Relaxed structures from a DFT study of N on Si's site next to interstitial N in Si (Fd-3m)

They can include metastable forms, forms that only their symmetry keeps from distorting, and reference structures, such as a clean host or a free molecule. Many lattices were held, and may come from another functional. Learned potentials proposed many of the starting structures, and made any amorphous part.

A supercell with the defect (2 N and 63 Si atoms), relaxed in r2SCAN:
65
Lattice="10.8884 0 0 0 0 10.8885 0 -10.8885 0" pbc="T T T"
Si 4.085 -1.03 0.332
N 3.715 -2.753 0.548
Si 0.646 -10.109 0.634
Si 6.16 -4.808 0.636
Si 3.429 -7.528 0.673
Si 8.801 -7.525 0.675
Si 0.739 -4.768 0.697
Si 8.827 -2.032 0.68
Si 5.998 -10.39 0.906
Si 4.661 -3.522 1.859
Si 2.173 -0.456 1.861
Si 10.186 -8.822 2.046
Si 2.034 -6.196 2.046
Si 7.529 -6.1 2.03
Si 10.243 -3.381 2.007
Si 4.784 -8.798 2.126
Si 7.522 -0.729 2.144
Si 6.028 -2.106 3.332
Si 0.791 -1.973 3.251
Si 8.871 -10.205 3.429
Si 0.652 -7.491 3.436
Si 6.167 -7.427 3.42
Si 3.383 -4.802 3.375
Si 8.874 -4.731 3.396
Si 3.382 -10.123 3.454
Si 2.024 -3.395 4.679
Si 4.738 -0.687 4.722
Si 10.256 -0.689 4.725
Si 1.999 -8.829 4.824
Si 7.515 -8.815 4.758
Si 4.77 -6.108 4.774
Si 10.2 -6.096 4.783
Si 7.46 -3.415 4.754
Si 0.636 -10.219 6.149
Si 6.134 -10.204 6.054
Si 3.396 -7.475 6.143
Si 0.68 -4.721 6.12
Si 3.364 -2.067 6.064
Si 8.856 -2.045 6.144
Si 8.852 -7.466 6.153
Si 6.131 -4.771 6.15
Si 4.786 -8.876 7.447
Si 4.721 -3.4 7.449
Si 2.006 -0.723 7.442
Si 10.18 -8.853 7.518
Si 2.034 -6.098 7.478
Si 7.484 -6.128 7.528
Si 7.429 -0.663 7.483
Si 10.267 -3.377 7.568
Si 3.506 -10.388 8.728
Si 0.707 -7.496 8.833
Si 3.445 -4.8 8.847
Si 5.804 -1.837 8.814
Si 8.814 -10.241 8.87
Si 6.143 -7.571 8.854
Si 8.788 -4.684 8.872
Si 0.836 -2.06 9.001
N 4.452 -0.811 9.496
Si 2.137 -8.917 10.144
Si 4.801 -6.185 10.18
Si 10.2 -6.107 10.204
Si 7.332 -3.249 10.188
Si 10.227 -0.683 10.219
Si 7.378 -8.997 10.279
Si 2.363 -3.435 10.411

A supercell with the defect (2 N and 63 Si atoms), relaxed in HSE06:
65
Lattice="10.8884 0 0 0 0 10.8885 0 -10.8885 0" pbc="T T T"
Si 4.084 -1.031 0.333
N 3.711 -2.75 0.549
Si 0.644 -10.108 0.634
Si 6.159 -4.808 0.635
Si 3.429 -7.53 0.673
Si 8.799 -7.525 0.674
Si 0.74 -4.769 0.697
Si 8.827 -2.032 0.68
Si 5.996 -10.392 0.91
Si 4.659 -3.519 1.854
Si 2.174 -0.452 1.859
Si 10.185 -8.821 2.046
Si 2.034 -6.196 2.046
Si 7.529 -6.099 2.029
Si 10.244 -3.381 2.007
Si 4.784 -8.797 2.127
Si 7.525 -0.729 2.145
Si 0.792 -1.971 3.249
Si 6.027 -2.104 3.329
Si 8.872 -10.205 3.43
Si 0.652 -7.492 3.436
Si 6.167 -7.426 3.42
Si 3.384 -4.802 3.372
Si 8.874 -4.73 3.395
Si 3.382 -10.122 3.454
Si 2.025 -3.395 4.677
Si 4.738 -0.687 4.72
Si 10.257 -0.69 4.724
Si 1.999 -8.829 4.825
Si 7.516 -8.814 4.757
Si 4.77 -6.107 4.774
Si 10.201 -6.096 4.783
Si 7.459 -3.414 4.752
Si 6.134 -10.203 6.053
Si 3.397 -7.475 6.144
Si 0.68 -4.721 6.12
Si 3.364 -2.068 6.063
Si 8.855 -2.045 6.143
Si 0.636 -10.22 6.15
Si 8.852 -7.466 6.153
Si 6.132 -4.77 6.151
Si 4.785 -8.877 7.448
Si 4.721 -3.399 7.449
Si 2.007 -0.724 7.442
Si 10.18 -8.853 7.518
Si 2.034 -6.098 7.478
Si 7.485 -6.129 7.528
Si 7.428 -0.663 7.483
Si 10.267 -3.377 7.567
Si 3.507 -10.393 8.731
Si 0.708 -7.498 8.834
Si 3.446 -4.801 8.847
Si 5.8 -1.835 8.817
Si 8.813 -10.242 8.871
Si 6.143 -7.573 8.855
Si 8.788 -4.684 8.872
Si 0.837 -2.062 9.002
N 4.454 -0.81 9.502
Si 2.138 -8.92 10.145
Si 4.802 -6.187 10.18
Si 10.2 -6.108 10.204
Si 7.331 -3.248 10.187
Si 10.229 -0.684 10.219
Si 7.377 -9 10.281
Si 2.366 -3.435 10.412

A supercell with the defect (2 N and 63 Si atoms), relaxed in PBEsol:
65
Lattice="10.8884 0 0 0 0 10.8885 0 -10.8885 0" pbc="T T T"
Si 4.085 -1.025 0.338
Si 0.638 -10.1 0.627
Si 6.163 -4.807 0.631
N 3.709 -2.754 0.553
Si 3.433 -7.532 0.673
Si 8.797 -7.528 0.671
Si 0.737 -4.772 0.694
Si 8.829 -2.033 0.681
Si 5.999 -10.404 0.905
Si 2.17 -0.456 1.847
Si 4.662 -3.526 1.863
Si 10.184 -8.818 2.049
Si 2.035 -6.201 2.045
Si 7.534 -6.096 2.026
Si 10.246 -3.382 2.007
Si 4.788 -8.801 2.125
Si 7.53 -0.734 2.152
Si 0.796 -1.967 3.241
Si 6.021 -2.108 3.329
Si 8.873 -10.203 3.433
Si 0.649 -7.489 3.441
Si 6.171 -7.423 3.415
Si 3.381 -4.805 3.376
Si 8.874 -4.725 3.396
Si 3.377 -10.123 3.45
Si 2.021 -3.394 4.675
Si 4.734 -0.686 4.718
Si 10.259 -0.694 4.721
Si 1.995 -8.831 4.828
Si 7.516 -8.809 4.758
Si 4.771 -6.109 4.773
Si 10.197 -6.091 4.786
Si 7.457 -3.412 4.755
Si 6.133 -10.205 6.049
Si 3.396 -7.475 6.142
Si 0.679 -4.716 6.121
Si 3.364 -2.069 6.063
Si 8.86 -2.048 6.145
Si 0.631 -10.223 6.153
Si 8.854 -7.464 6.158
Si 6.134 -4.774 6.152
Si 4.788 -8.874 7.444
Si 4.723 -3.401 7.449
Si 2.003 -0.729 7.443
Si 10.18 -8.853 7.522
Si 2.032 -6.097 7.475
Si 7.486 -6.127 7.535
Si 7.432 -0.666 7.48
Si 10.272 -3.373 7.576
Si 3.505 -10.386 8.723
Si 0.71 -7.496 8.835
Si 3.444 -4.799 8.847
Si 5.806 -1.834 8.815
Si 8.811 -10.241 8.87
Si 6.146 -7.575 8.856
Si 8.784 -4.675 8.876
Si 0.842 -2.064 9.013
N 4.458 -0.807 9.496
Si 2.145 -8.922 10.141
Si 4.801 -6.186 10.178
Si 10.196 -6.107 10.201
Si 7.326 -3.237 10.186
Si 10.226 -0.682 10.217
Si 7.372 -9.007 10.285
Si 2.362 -3.436 10.416

A supercell with the defect (2 N and 63 Si atoms), relaxed in RPBE:
65
Lattice="10.8884 0 0 0 0 10.8885 0 -10.8885 0" pbc="T T T"
Si 4.085 -1.018 0.344
Si 0.64 -10.104 0.628
Si 6.164 -4.806 0.632
N 3.702 -2.753 0.56
Si 3.43 -7.529 0.673
Si 8.797 -7.529 0.669
Si 0.733 -4.773 0.695
Si 8.828 -2.033 0.679
Si 5.998 -10.397 0.907
Si 4.665 -3.527 1.869
Si 2.17 -0.455 1.854
Si 10.184 -8.82 2.046
Si 2.034 -6.198 2.046
Si 7.534 -6.097 2.027
Si 10.245 -3.381 2.007
Si 4.786 -8.798 2.126
Si 7.527 -0.734 2.148
Si 0.797 -1.967 3.243
Si 6.024 -2.107 3.332
Si 8.873 -10.205 3.43
Si 0.65 -7.491 3.438
Si 6.171 -7.424 3.417
Si 3.382 -4.806 3.379
Si 8.875 -4.726 3.395
Si 3.379 -10.123 3.453
Si 2.023 -3.393 4.677
Si 4.736 -0.687 4.72
Si 10.259 -0.695 4.72
Si 1.995 -8.831 4.828
Si 7.517 -8.812 4.757
Si 4.772 -6.11 4.775
Si 10.198 -6.093 4.785
Si 7.459 -3.412 4.754
Si 6.134 -10.205 6.051
Si 3.396 -7.474 6.141
Si 0.68 -4.717 6.12
Si 3.365 -2.067 6.065
Si 8.861 -2.047 6.141
Si 0.632 -10.223 6.151
Si 8.854 -7.465 6.156
Si 6.134 -4.773 6.151
Si 4.787 -8.871 7.443
Si 4.723 -3.402 7.449
Si 2.003 -0.726 7.444
Si 10.179 -8.854 7.522
Si 2.032 -6.098 7.476
Si 7.486 -6.129 7.532
Si 7.436 -0.666 7.477
Si 10.269 -3.375 7.571
Si 3.503 -10.38 8.724
Si 0.708 -7.496 8.835
Si 3.443 -4.8 8.845
Si 5.817 -1.839 8.812
Si 8.811 -10.241 8.87
Si 6.145 -7.573 8.856
Si 8.788 -4.68 8.874
Si 0.836 -2.065 9.006
N 4.465 -0.802 9.497
Si 2.141 -8.918 10.142
Si 4.801 -6.185 10.18
Si 10.195 -6.11 10.202
Si 7.333 -3.244 10.183
Si 10.226 -0.684 10.217
Si 7.371 -9.006 10.284
Si 2.351 -3.438 10.41
